Relaxed crystal structures

Co8N (Fm-3m), relaxed in r2SCAN:
{"group": "Fm-3m", "cell": {"a": 7.171}, "sites": [["Co", "8c", 0.25, 0.25, 0.25], ["Co", "24e", 0.2617, 0, 0], ["N", "4a", 0, 0, 0]]}
